Relaxed structures from a DFT study of an adlayer of atomic I on Al-terminated RuAl(100)

They can include metastable forms and reference structures, such as a clean host or a free molecule. Learned potentials proposed many of the starting structures, and made any amorphous part.

A slab (Al48IRu36), relaxed in rev-vdW-DF2 with the first 48 atoms held:
85
Lattice="10.7907 0 0 -4.1503 9.9606 0 0 0 25" pbc="T T F"
Al 0 0 6
Al 4.15 0.83 6
Al 8.3 1.66 6
Al 1.66 2.49 6
Al 5.81 3.32 6
Al -0.83 4.15 6
Al 3.32 4.98 6
Al 7.471 5.81 6
Al 0.83 6.64 6
Al 4.98 7.471 6
Al -1.66 8.3 6
Al 2.49 9.131 6
Ru 2.075 0.415 7.496
Ru 6.225 1.245 7.496
Ru -0.415 2.075 7.496
Ru 3.735 2.905 7.496
Ru 7.886 3.735 7.496
Ru 1.245 4.565 7.496
Ru 5.395 5.395 7.496
Ru -1.245 6.225 7.496
Ru 2.905 7.056 7.496
Ru 7.055 7.886 7.496
Ru 0.415 8.716 7.496
Ru 4.565 9.546 7.496
Al 0 0 8.993
Al 4.15 0.83 8.993
Al 8.3 1.66 8.993
Al 1.66 2.49 8.993
Al 5.81 3.32 8.993
Al -0.83 4.15 8.993
Al 3.32 4.98 8.993
Al 7.471 5.81 8.993
Al 0.83 6.64 8.993
Al 4.98 7.471 8.993
Al -1.66 8.3 8.993
Al 2.49 9.131 8.993
Ru 2.075 0.415 10.489
Ru 6.225 1.245 10.489
Ru -0.415 2.075 10.489
Ru 3.735 2.905 10.489
Ru 7.886 3.735 10.489
Ru 1.245 4.565 10.489
Ru 5.395 5.395 10.489
Ru -1.245 6.225 10.489
Ru 2.905 7.056 10.489
Ru 7.055 7.886 10.489
Ru 0.415 8.716 10.489
Ru 4.565 9.546 10.489
Al 4.157 0.826 11.978
Al 8.29 1.668 11.968
Al 1.662 2.489 11.967
Al 5.81 3.32 11.983
Al -0.832 4.152 11.967
Al 3.331 4.973 11.968
Al 7.464 5.815 11.978
Al 0.819 6.647 11.968
Al 4.995 7.461 11.976
Al -1.66 8.3 11.983
Al 2.475 9.14 11.976
Al -4.139 9.954 11.968
Ru 2.076 0.415 13.53
Ru -0.414 2.077 13.524
Ru 3.735 2.904 13.53
Ru 7.886 3.736 13.53
Ru 1.244 4.564 13.524
Ru -1.246 6.225 13.53
Ru 2.908 7.06 13.475
Ru 4.562 9.541 13.475
Ru 6.229 1.227 13.568
Ru 5.391 5.413 13.568
Ru 7.037 7.882 13.568
Ru 0.433 8.719 13.568
Al 10.769 0.001 14.784
Al 4.147 0.832 14.814
Al 8.31 1.64 14.784
Al 1.663 2.488 14.796
Al 5.81 3.32 14.797
Al -0.833 4.152 14.796
Al 3.311 5 14.784
Al 7.474 5.808 14.814
Al 0.852 6.64 14.784
Al -1.66 8.3 14.797
Al 4.93 7.504 14.9
Al 2.54 9.097 14.901
I 3.734 8.301 17.422

A slab (Al48IRu36), relaxed in rev-vdW-DF2 with the first 48 atoms held:
85
Lattice="10.7907 0 0 -4.1503 9.9606 0 0 0 25" pbc="T T F"
Al 0 0 6
Al 4.15 0.83 6
Al 8.3 1.66 6
Al 1.66 2.49 6
Al 5.81 3.32 6
Al -0.83 4.15 6
Al 3.32 4.98 6
Al 7.471 5.81 6
Al 0.83 6.64 6
Al 4.98 7.471 6
Al -1.66 8.3 6
Al 2.49 9.131 6
Ru 2.075 0.415 7.496
Ru 6.225 1.245 7.496
Ru -0.415 2.075 7.496
Ru 3.735 2.905 7.496
Ru 7.886 3.735 7.496
Ru 1.245 4.565 7.496
Ru 5.395 5.395 7.496
Ru -1.245 6.225 7.496
Ru 2.905 7.056 7.496
Ru 7.055 7.886 7.496
Ru 0.415 8.716 7.496
Ru 4.565 9.546 7.496
Al 0 0 8.993
Al 4.15 0.83 8.993
Al 8.3 1.66 8.993
Al 1.66 2.49 8.993
Al 5.81 3.32 8.993
Al -0.83 4.15 8.993
Al 3.32 4.98 8.993
Al 7.471 5.81 8.993
Al 0.83 6.64 8.993
Al 4.98 7.471 8.993
Al -1.66 8.3 8.993
Al 2.49 9.131 8.993
Ru 2.075 0.415 10.489
Ru 6.225 1.245 10.489
Ru -0.415 2.075 10.489
Ru 3.735 2.905 10.489
Ru 7.886 3.735 10.489
Ru 1.245 4.565 10.489
Ru 5.395 5.395 10.489
Ru -1.245 6.225 10.489
Ru 2.905 7.056 10.489
Ru 7.055 7.886 10.489
Ru 0.415 8.716 10.489
Ru 4.565 9.546 10.489
Al 0 0 11.971
Al 4.152 0.831 11.971
Al 8.303 1.659 11.972
Al 1.663 2.492 11.973
Al 5.81 3.32 11.983
Al -0.834 4.148 11.973
Al 3.318 4.982 11.972
Al 7.469 5.809 11.97
Al 0.831 6.641 11.971
Al 4.98 7.466 11.974
Al -1.66 8.3 11.97
Al 2.491 9.135 11.974
Ru 2.077 0.415 13.532
Ru 6.224 1.263 13.53
Ru -0.411 2.074 13.536
Ru 3.753 2.911 13.529
Ru 7.868 3.729 13.528
Ru 1.241 4.567 13.534
Ru 5.397 5.377 13.529
Ru -1.247 6.226 13.532
Ru 2.903 7.059 13.536
Ru 7.057 7.884 13.531
Ru 0.414 8.717 13.53
Ru 4.568 9.542 13.535
Al 4.159 0.843 14.794
Al 8.293 1.665 14.797
Al 1.682 2.496 14.792
Al -0.852 4.145 14.792
Al 3.328 4.975 14.797
Al 7.462 5.798 14.794
Al 0.829 6.641 14.8
Al 4.984 7.449 14.792
Al -1.66 8.301 14.8
Al 2.486 9.152 14.792
Al -4.15 9.959 14.8
Al 5.81 3.32 14.989
I 5.811 3.319 17.634

A slab (Al48IRu36), relaxed in rev-vdW-DF2 with the first 48 atoms held:
85
Lattice="10.7907 0 0 -4.1503 9.9606 0 0 0 25" pbc="T T F"
Al 0 0 6
Al 4.15 0.83 6
Al 8.3 1.66 6
Al 1.66 2.49 6
Al 5.81 3.32 6
Al -0.83 4.15 6
Al 3.32 4.98 6
Al 7.471 5.81 6
Al 0.83 6.64 6
Al 4.98 7.471 6
Al -1.66 8.3 6
Al 2.49 9.131 6
Ru 2.075 0.415 7.496
Ru 6.225 1.245 7.496
Ru -0.415 2.075 7.496
Ru 3.735 2.905 7.496
Ru 7.886 3.735 7.496
Ru 1.245 4.565 7.496
Ru 5.395 5.395 7.496
Ru -1.245 6.225 7.496
Ru 2.905 7.056 7.496
Ru 7.055 7.886 7.496
Ru 0.415 8.716 7.496
Ru 4.565 9.546 7.496
Al 0 0 8.993
Al 4.15 0.83 8.993
Al 8.3 1.66 8.993
Al 1.66 2.49 8.993
Al 5.81 3.32 8.993
Al -0.83 4.15 8.993
Al 3.32 4.98 8.993
Al 7.471 5.81 8.993
Al 0.83 6.64 8.993
Al 4.98 7.471 8.993
Al -1.66 8.3 8.993
Al 2.49 9.131 8.993
Ru 2.075 0.415 10.489
Ru 6.225 1.245 10.489
Ru -0.415 2.075 10.489
Ru 3.735 2.905 10.489
Ru 7.886 3.735 10.489
Ru 1.245 4.565 10.489
Ru 5.395 5.395 10.489
Ru -1.245 6.225 10.489
Ru 2.905 7.056 10.489
Ru 7.055 7.886 10.489
Ru 0.415 8.716 10.489
Ru 4.565 9.546 10.489
Al 4.148 0.832 11.972
Al 8.3 1.659 11.971
Al 1.661 2.49 11.971
Al 5.81 3.316 11.974
Al -0.83 4.15 11.97
Al 3.321 4.985 11.974
Al 7.47 5.811 11.971
Al 0.831 6.642 11.971
Al 4.983 7.469 11.972
Al -1.656 8.303 11.974
Al 2.49 9.13 11.983
Al 6.637 9.958 11.974
Ru 2.071 0.416 13.536
Ru 6.227 1.227 13.529
Ru -0.417 2.076 13.531
Ru 3.733 2.909 13.536
Ru 7.887 3.734 13.531
Ru 1.244 4.567 13.531
Ru 5.398 5.392 13.536
Ru -1.243 6.225 13.531
Ru 2.904 7.074 13.53
Ru 7.06 7.885 13.536
Ru 0.433 8.721 13.53
Ru 4.548 9.54 13.528
Al 4.159 0.825 14.797
Al 8.292 1.647 14.794
Al 1.659 2.491 14.8
Al 5.814 3.298 14.792
Al -0.83 4.15 14.8
Al 3.317 5.002 14.792
Al 7.472 5.81 14.8
Al 0.839 6.653 14.795
Al 4.973 7.476 14.797
Al -1.638 8.306 14.792
Al 6.619 9.956 14.792
Al 2.491 9.132 14.989
I 2.502 9.147 17.634

A slab (Al48I2Ru36), relaxed in rev-vdW-DF2 with the first 48 atoms held:
86
Lattice="10.7907 0 0 -4.1503 9.9606 0 0 0 25" pbc="T T F"
Al 0 0 6
Al 4.15 0.83 6
Al 8.3 1.66 6
Al 1.66 2.49 6
Al 5.81 3.32 6
Al -0.83 4.15 6
Al 3.32 4.98 6
Al 7.471 5.81 6
Al 0.83 6.64 6
Al 4.98 7.471 6
Al -1.66 8.3 6
Al 2.49 9.131 6
Ru 2.075 0.415 7.496
Ru 6.225 1.245 7.496
Ru -0.415 2.075 7.496
Ru 3.735 2.905 7.496
Ru 7.886 3.735 7.496
Ru 1.245 4.565 7.496
Ru 5.395 5.395 7.496
Ru -1.245 6.225 7.496
Ru 2.905 7.056 7.496
Ru 7.055 7.886 7.496
Ru 0.415 8.716 7.496
Ru 4.565 9.546 7.496
Al 0 0 8.993
Al 4.15 0.83 8.993
Al 8.3 1.66 8.993
Al 1.66 2.49 8.993
Al 5.81 3.32 8.993
Al -0.83 4.15 8.993
Al 3.32 4.98 8.993
Al 7.471 5.81 8.993
Al 0.83 6.64 8.993
Al 4.98 7.471 8.993
Al -1.66 8.3 8.993
Al 2.49 9.131 8.993
Ru 2.075 0.415 10.489
Ru 6.225 1.245 10.489
Ru -0.415 2.075 10.489
Ru 3.735 2.905 10.489
Ru 7.886 3.735 10.489
Ru 1.245 4.565 10.489
Ru 5.395 5.395 10.489
Ru -1.245 6.225 10.489
Ru 2.905 7.056 10.489
Ru 7.055 7.886 10.489
Ru 0.415 8.716 10.489
Ru 4.565 9.546 10.489
Al 4.159 0.845 11.973
Al 8.292 1.645 11.973
Al 1.672 2.508 11.983
Al 5.8 3.307 11.973
Al -0.82 4.164 11.974
Al 3.308 4.962 11.983
Al 7.479 5.825 11.973
Al 0.821 6.626 11.973
Al 4.992 7.489 11.983
Al -1.67 8.287 11.973
Al 2.5 9.144 11.974
Al 6.628 9.943 11.983
Ru 2.071 0.418 13.476
Ru 6.225 1.245 13.536
Ru -0.411 2.072 13.476
Ru 7.886 3.735 13.53
Ru 5.392 5.398 13.476
Ru -1.245 6.225 13.535
Ru 2.909 7.053 13.476
Ru 0.415 8.715 13.53
Ru 3.713 2.92 13.592
Ru 1.267 4.551 13.592
Ru 7.033 7.9 13.592
Ru 4.587 9.531 13.592
Al 4.133 0.831 14.79
Al 8.318 1.658 14.789
Al 5.802 3.335 14.79
Al -0.822 4.135 14.79
Al 7.453 5.812 14.79
Al 0.847 6.639 14.789
Al -1.668 8.316 14.79
Al 2.498 9.115 14.79
Al 0.032 0.047 14.914
Al 1.629 2.443 14.914
Al 3.352 5.027 14.914
Al 4.949 7.423 14.914
I 0.832 1.246 17.402
I 4.152 6.226 17.402

A slab (Al48I2Ru36), relaxed in rev-vdW-DF2 with the first 48 atoms held:
86
Lattice="10.7907 0 0 -4.1503 9.9606 0 0 0 25" pbc="T T F"
Al 0 0 6
Al 4.15 0.83 6
Al 8.3 1.66 6
Al 1.66 2.49 6
Al 5.81 3.32 6
Al -0.83 4.15 6
Al 3.32 4.98 6
Al 7.471 5.81 6
Al 0.83 6.64 6
Al 4.98 7.471 6
Al -1.66 8.3 6
Al 2.49 9.131 6
Ru 2.075 0.415 7.496
Ru 6.225 1.245 7.496
Ru -0.415 2.075 7.496
Ru 3.735 2.905 7.496
Ru 7.886 3.735 7.496
Ru 1.245 4.565 7.496
Ru 5.395 5.395 7.496
Ru -1.245 6.225 7.496
Ru 2.905 7.056 7.496
Ru 7.055 7.886 7.496
Ru 0.415 8.716 7.496
Ru 4.565 9.546 7.496
Al 0 0 8.993
Al 4.15 0.83 8.993
Al 8.3 1.66 8.993
Al 1.66 2.49 8.993
Al 5.81 3.32 8.993
Al -0.83 4.15 8.993
Al 3.32 4.98 8.993
Al 7.471 5.81 8.993
Al 0.83 6.64 8.993
Al 4.98 7.471 8.993
Al -1.66 8.3 8.993
Al 2.49 9.131 8.993
Ru 2.075 0.415 10.489
Ru 6.225 1.245 10.489
Ru -0.415 2.075 10.489
Ru 3.735 2.905 10.489
Ru 7.886 3.735 10.489
Ru 1.245 4.565 10.489
Ru 5.395 5.395 10.489
Ru -1.245 6.225 10.489
Ru 2.905 7.056 10.489
Ru 7.055 7.886 10.489
Ru 0.415 8.716 10.489
Ru 4.565 9.546 10.489
Al 4.156 0.844 11.973
Al 8.302 1.648 11.973
Al 1.655 2.507 11.976
Al 5.793 3.32 11.976
Al -0.817 4.154 11.984
Al 3.323 4.969 11.989
Al 7.461 5.827 11.986
Al 0.841 6.62 11.965
Al 4.997 7.468 11.985
Al -1.681 8.298 11.973
Al 2.502 9.135 11.966
Al 6.63 9.955 11.98
Ru 2.076 0.417 13.477
Ru 7.885 3.74 13.47
Ru -1.248 6.247 13.505
Ru 2.912 7.05 13.527
Ru 0.41 8.715 13.463
Ru 4.567 9.543 13.532
Ru 6.205 1.236 13.555
Ru -0.426 2.096 13.566
Ru 3.735 2.881 13.56
Ru 1.227 4.562 13.568
Ru 5.417 5.396 13.568
Ru 7.084 7.876 13.601
Al 0.017 0.01 14.793
Al 8.282 1.675 14.786
Al 1.661 2.472 14.806
Al 5.829 3.318 14.798
Al 3.321 4.968 14.801
Al 0.813 6.659 14.776
Al 4.988 7.476 14.816
Al 2.473 9.118 14.783
Al 4.117 0.779 14.9
Al -0.88 4.194 14.902
Al 7.523 5.779 14.916
Al -1.621 8.336 14.895
I 8.696 4.929 17.4
I -0.795 9.523 17.386

A slab (Al48I2Ru36), relaxed in rev-vdW-DF2 with the first 48 atoms held:
86
Lattice="10.7907 0 0 -4.1503 9.9606 0 0 0 25" pbc="T T F"
Al 0 0 6
Al 4.15 0.83 6
Al 8.3 1.66 6
Al 1.66 2.49 6
Al 5.81 3.32 6
Al -0.83 4.15 6
Al 3.32 4.98 6
Al 7.471 5.81 6
Al 0.83 6.64 6
Al 4.98 7.471 6
Al -1.66 8.3 6
Al 2.49 9.131 6
Ru 2.075 0.415 7.496
Ru 6.225 1.245 7.496
Ru -0.415 2.075 7.496
Ru 3.735 2.905 7.496
Ru 7.886 3.735 7.496
Ru 1.245 4.565 7.496
Ru 5.395 5.395 7.496
Ru -1.245 6.225 7.496
Ru 2.905 7.056 7.496
Ru 7.055 7.886 7.496
Ru 0.415 8.716 7.496
Ru 4.565 9.546 7.496
Al 0 0 8.993
Al 4.15 0.83 8.993
Al 8.3 1.66 8.993
Al 1.66 2.49 8.993
Al 5.81 3.32 8.993
Al -0.83 4.15 8.993
Al 3.32 4.98 8.993
Al 7.471 5.81 8.993
Al 0.83 6.64 8.993
Al 4.98 7.471 8.993
Al -1.66 8.3 8.993
Al 2.49 9.131 8.993
Ru 2.075 0.415 10.489
Ru 6.225 1.245 10.489
Ru -0.415 2.075 10.489
Ru 3.735 2.905 10.489
Ru 7.886 3.735 10.489
Ru 1.245 4.565 10.489
Ru 5.395 5.395 10.489
Ru -1.245 6.225 10.489
Ru 2.905 7.056 10.489
Ru 7.055 7.886 10.489
Ru 0.415 8.716 10.489
Ru 4.565 9.546 10.489
Al 0.003 0.002 11.988
Al 4.147 0.832 11.981
Al 8.31 1.648 11.971
Al 1.651 2.497 11.982
Al 5.796 3.327 11.969
Al -0.815 4.14 11.979
Al 3.319 4.977 11.988
Al 7.455 5.82 11.977
Al 0.845 6.636 11.971
Al 4.986 7.466 11.981
Al -1.672 8.312 11.969
Al 2.496 9.127 11.97
Ru 2.091 0.423 13.53
Ru 6.21 1.241 13.516
Ru 3.734 2.887 13.53
Ru 7.885 3.738 13.473
Ru -1.248 6.225 13.473
Ru 2.909 7.052 13.536
Ru 0.413 8.731 13.516
Ru 4.57 9.543 13.536
Ru -0.424 2.093 13.573
Ru 1.225 4.567 13.573
Ru 5.414 5.396 13.568
Ru 7.062 7.868 13.568
Al 0.021 0.004 14.799
Al 8.272 1.673 14.784
Al 1.669 2.485 14.817
Al 5.82 3.307 14.785
Al 3.324 4.959 14.799
Al 0.807 6.662 14.784
Al 4.979 7.471 14.819
Al -1.644 8.296 14.785
Al 2.482 9.136 14.795
Al -0.88 4.184 14.905
Al 7.52 5.777 14.902
Al 4.154 0.828 14.98
I -2.076 4.981 17.385
I 4.216 0.79 17.61

A slab (Al48I2Ru36), relaxed in rev-vdW-DF2 with the first 48 atoms held:
86
Lattice="10.7907 0 0 -4.1503 9.9606 0 0 0 25" pbc="T T F"
Al 0 0 6
Al 4.15 0.83 6
Al 8.3 1.66 6
Al 1.66 2.49 6
Al 5.81 3.32 6
Al -0.83 4.15 6
Al 3.32 4.98 6
Al 7.471 5.81 6
Al 0.83 6.64 6
Al 4.98 7.471 6
Al -1.66 8.3 6
Al 2.49 9.131 6
Ru 2.075 0.415 7.496
Ru 6.225 1.245 7.496
Ru -0.415 2.075 7.496
Ru 3.735 2.905 7.496
Ru 7.886 3.735 7.496
Ru 1.245 4.565 7.496
Ru 5.395 5.395 7.496
Ru -1.245 6.225 7.496
Ru 2.905 7.056 7.496
Ru 7.055 7.886 7.496
Ru 0.415 8.716 7.496
Ru 4.565 9.546 7.496
Al 0 0 8.993
Al 4.15 0.83 8.993
Al 8.3 1.66 8.993
Al 1.66 2.49 8.993
Al 5.81 3.32 8.993
Al -0.83 4.15 8.993
Al 3.32 4.98 8.993
Al 7.471 5.81 8.993
Al 0.83 6.64 8.993
Al 4.98 7.471 8.993
Al -1.66 8.3 8.993
Al 2.49 9.131 8.993
Ru 2.075 0.415 10.489
Ru 6.225 1.245 10.489
Ru -0.415 2.075 10.489
Ru 3.735 2.905 10.489
Ru 7.886 3.735 10.489
Ru 1.245 4.565 10.489
Ru 5.395 5.395 10.489
Ru -1.245 6.225 10.489
Ru 2.905 7.056 10.489
Ru 7.055 7.886 10.489
Ru 0.415 8.716 10.489
Ru 4.565 9.546 10.489
Al 4.167 0.814 11.975
Al 8.284 1.677 11.975
Al 1.649 2.495 11.965
Al 5.826 3.316 11.992
Al -0.832 4.152 11.981
Al 3.317 4.981 11.974
Al 7.474 5.808 11.977
Al 0.826 6.643 11.977
Al 4.984 7.47 11.974
Al -1.658 8.299 11.981
Al 2.474 9.135 11.992
Al -4.139 9.956 11.965
Ru 2.076 0.414 13.522
Ru -0.416 2.076 13.522
Ru 3.74 2.904 13.467
Ru 5.385 5.412 13.512
Ru -1.245 6.225 13.528
Ru 2.915 7.039 13.512
Ru 4.561 9.547 13.467
Ru 6.225 1.245 13.594
Ru 7.865 3.735 13.568
Ru 1.264 4.567 13.56
Ru 7.036 7.884 13.56
Ru 0.435 8.716 13.568
Al 10.767 0.004 14.784
Al 4.142 0.848 14.801
Al 8.308 1.643 14.801
Al 1.683 2.486 14.784
Al -0.833 4.152 14.798
Al 7.452 5.81 14.804
Al 0.848 6.641 14.804
Al -1.658 8.299 14.798
Al 5.76 3.346 14.913
Al 3.363 4.954 14.89
Al 4.938 7.497 14.89
Al 2.54 9.105 14.912
I 4.589 4.055 17.392
I 3.712 8.395 17.392

A slab (Al48I3Ru36), relaxed in rev-vdW-DF2 with the first 48 atoms held:
87
Lattice="10.7907 0 0 -4.1503 9.9606 0 0 0 25" pbc="T T F"
Al 0 0 6
Al 4.15 0.83 6
Al 8.3 1.66 6
Al 1.66 2.49 6
Al 5.81 3.32 6
Al -0.83 4.15 6
Al 3.32 4.98 6
Al 7.471 5.81 6
Al 0.83 6.64 6
Al 4.98 7.471 6
Al -1.66 8.3 6
Al 2.49 9.131 6
Ru 2.075 0.415 7.496
Ru 6.225 1.245 7.496
Ru -0.415 2.075 7.496
Ru 3.735 2.905 7.496
Ru 7.886 3.735 7.496
Ru 1.245 4.565 7.496
Ru 5.395 5.395 7.496
Ru -1.245 6.225 7.496
Ru 2.905 7.056 7.496
Ru 7.055 7.886 7.496
Ru 0.415 8.716 7.496
Ru 4.565 9.546 7.496
Al 0 0 8.993
Al 4.15 0.83 8.993
Al 8.3 1.66 8.993
Al 1.66 2.49 8.993
Al 5.81 3.32 8.993
Al -0.83 4.15 8.993
Al 3.32 4.98 8.993
Al 7.471 5.81 8.993
Al 0.83 6.64 8.993
Al 4.98 7.471 8.993
Al -1.66 8.3 8.993
Al 2.49 9.131 8.993
Ru 2.075 0.415 10.489
Ru 6.225 1.245 10.489
Ru -0.415 2.075 10.489
Ru 3.735 2.905 10.489
Ru 7.886 3.735 10.489
Ru 1.245 4.565 10.489
Ru 5.395 5.395 10.489
Ru -1.245 6.225 10.489
Ru 2.905 7.056 10.489
Ru 7.055 7.886 10.489
Ru 0.415 8.716 10.489
Ru 4.565 9.546 10.489
Al 0 0 11.974
Al 4.17 0.817 11.984
Al 8.3 1.66 11.973
Al 1.64 2.503 11.984
Al 5.81 3.32 11.974
Al -0.81 4.137 11.984
Al 3.32 4.981 11.973
Al 7.45 5.824 11.984
Al 0.83 6.64 11.974
Al 5 7.457 11.984
Al -1.66 8.301 11.974
Al 2.47 9.144 11.984
Ru 2.077 0.418 13.474
Ru 3.733 2.902 13.474
Ru 7.887 3.738 13.474
Ru -1.247 6.223 13.474
Ru 2.907 7.059 13.474
Ru 4.563 9.543 13.474
Ru 6.214 1.228 13.596
Ru -0.404 2.092 13.595
Ru 1.234 4.548 13.596
Ru 5.406 5.412 13.595
Ru 7.044 7.869 13.596
Ru 0.426 8.732 13.596
Al 0 0 14.783
Al 8.3 1.66 14.782
Al 5.81 3.321 14.783
Al 3.32 4.98 14.782
Al 0.83 6.641 14.783
Al -1.66 8.301 14.783
Al 4.102 0.862 14.911
Al 1.708 2.458 14.911
Al -0.878 4.182 14.911
Al 7.518 5.779 14.911
Al 4.933 7.502 14.911
Al 2.538 9.099 14.911
I 2.904 1.661 17.379
I -2.076 4.981 17.378
I 3.735 8.301 17.379

A slab (Al48I3Ru36), relaxed in rev-vdW-DF2 with the first 48 atoms held:
87
Lattice="10.7907 0 0 -4.1503 9.9606 0 0 0 25" pbc="T T F"
Al 0 0 6
Al 4.15 0.83 6
Al 8.3 1.66 6
Al 1.66 2.49 6
Al 5.81 3.32 6
Al -0.83 4.15 6
Al 3.32 4.98 6
Al 7.471 5.81 6
Al 0.83 6.64 6
Al 4.98 7.471 6
Al -1.66 8.3 6
Al 2.49 9.131 6
Ru 2.075 0.415 7.496
Ru 6.225 1.245 7.496
Ru -0.415 2.075 7.496
Ru 3.735 2.905 7.496
Ru 7.886 3.735 7.496
Ru 1.245 4.565 7.496
Ru 5.395 5.395 7.496
Ru -1.245 6.225 7.496
Ru 2.905 7.056 7.496
Ru 7.055 7.886 7.496
Ru 0.415 8.716 7.496
Ru 4.565 9.546 7.496
Al 0 0 8.993
Al 4.15 0.83 8.993
Al 8.3 1.66 8.993
Al 1.66 2.49 8.993
Al 5.81 3.32 8.993
Al -0.83 4.15 8.993
Al 3.32 4.98 8.993
Al 7.471 5.81 8.993
Al 0.83 6.64 8.993
Al 4.98 7.471 8.993
Al -1.66 8.3 8.993
Al 2.49 9.131 8.993
Ru 2.075 0.415 10.489
Ru 6.225 1.245 10.489
Ru -0.415 2.075 10.489
Ru 3.735 2.905 10.489
Ru 7.886 3.735 10.489
Ru 1.245 4.565 10.489
Ru 5.395 5.395 10.489
Ru -1.245 6.225 10.489
Ru 2.905 7.056 10.489
Ru 7.055 7.886 10.489
Ru 0.415 8.716 10.489
Ru 4.565 9.546 10.489
Al 4.157 0.846 11.972
Al 8.303 1.632 11.97
Al 1.664 2.513 11.992
Al 5.784 3.312 11.97
Al -0.803 4.156 11.98
Al 3.31 4.961 11.998
Al 7.465 5.838 11.98
Al 0.834 6.621 11.971
Al 4.999 7.483 11.992
Al -1.68 8.297 11.971
Al 2.502 9.143 11.972
Al 6.627 9.944 11.998
Ru 2.068 0.419 13.475
Ru 6.227 1.247 13.529
Ru -0.418 2.092 13.507
Ru 7.888 3.739 13.46
Ru 5.412 5.399 13.507
Ru -1.246 6.223 13.481
Ru 2.911 7.051 13.475
Ru 0.415 8.716 13.523
Ru 3.708 2.92 13.591
Ru 1.246 4.547 13.628
Ru 7.038 7.879 13.628
Ru 4.589 9.526 13.591
Al 4.132 0.834 14.786
Al 8.311 1.673 14.775
Al 5.818 3.334 14.775
Al 0.829 6.64 14.781
Al -1.66 8.299 14.781
Al 2.501 9.115 14.786
Al 0.031 0.044 14.92
Al 1.626 2.444 14.936
Al -0.871 4.171 14.898
Al 3.349 5.026 14.92
Al 7.506 5.781 14.898
Al 4.951 7.421 14.936
I 0.858 1.219 17.391
I 8.659 4.896 17.354
I 4.115 6.241 17.391

A slab (Al48I3Ru36), relaxed in rev-vdW-DF2 with the first 48 atoms held:
87
Lattice="10.7907 0 0 -4.1503 9.9606 0 0 0 25" pbc="T T F"
Al 0 0 6
Al 4.15 0.83 6
Al 8.3 1.66 6
Al 1.66 2.49 6
Al 5.81 3.32 6
Al -0.83 4.15 6
Al 3.32 4.98 6
Al 7.471 5.81 6
Al 0.83 6.64 6
Al 4.98 7.471 6
Al -1.66 8.3 6
Al 2.49 9.131 6
Ru 2.075 0.415 7.496
Ru 6.225 1.245 7.496
Ru -0.415 2.075 7.496
Ru 3.735 2.905 7.496
Ru 7.886 3.735 7.496
Ru 1.245 4.565 7.496
Ru 5.395 5.395 7.496
Ru -1.245 6.225 7.496
Ru 2.905 7.056 7.496
Ru 7.055 7.886 7.496
Ru 0.415 8.716 7.496
Ru 4.565 9.546 7.496
Al 0 0 8.993
Al 4.15 0.83 8.993
Al 8.3 1.66 8.993
Al 1.66 2.49 8.993
Al 5.81 3.32 8.993
Al -0.83 4.15 8.993
Al 3.32 4.98 8.993
Al 7.471 5.81 8.993
Al 0.83 6.64 8.993
Al 4.98 7.471 8.993
Al -1.66 8.3 8.993
Al 2.49 9.131 8.993
Ru 2.075 0.415 10.489
Ru 6.225 1.245 10.489
Ru -0.415 2.075 10.489
Ru 3.735 2.905 10.489
Ru 7.886 3.735 10.489
Ru 1.245 4.565 10.489
Ru 5.395 5.395 10.489
Ru -1.245 6.225 10.489
Ru 2.905 7.056 10.489
Ru 7.055 7.886 10.489
Ru 0.415 8.716 10.489
Ru 4.565 9.546 10.489
Al -0.002 0.008 11.965
Al 4.152 0.823 11.979
Al 8.297 1.679 11.991
Al 1.652 2.489 11.965
Al 5.819 3.326 11.983
Al -0.848 4.146 11.991
Al 3.334 4.986 11.977
Al 7.468 5.8 11.983
Al 0.838 6.65 11.981
Al 4.98 7.456 11.977
Al -1.653 8.302 11.979
Al 2.485 9.12 11.981
Ru 2.074 0.416 13.469
Ru 6.205 1.232 13.511
Ru 1.243 4.566 13.468
Ru 5.398 5.393 13.533
Ru -1.24 6.25 13.511
Ru 0.435 8.702 13.545
Ru 4.564 9.548 13.468
Ru -0.441 2.092 13.583
Ru 3.735 2.881 13.561
Ru 7.905 3.722 13.596
Ru 2.887 7.067 13.59
Ru 7.077 7.895 13.561
Al -0.001 0.014 14.777
Al 1.647 2.485 14.777
Al 5.818 3.305 14.803
Al 3.305 4.971 14.787
Al 7.487 5.809 14.803
Al 4.983 7.489 14.787
Al 4.121 0.782 14.901
Al 8.266 1.609 14.917
Al -0.796 4.202 14.917
Al 0.804 6.603 14.906
Al -1.627 8.345 14.902
Al 2.514 9.169 14.906
I 7.563 0.416 17.38
I 0.036 5.309 17.38
I -0.94 9.617 17.367
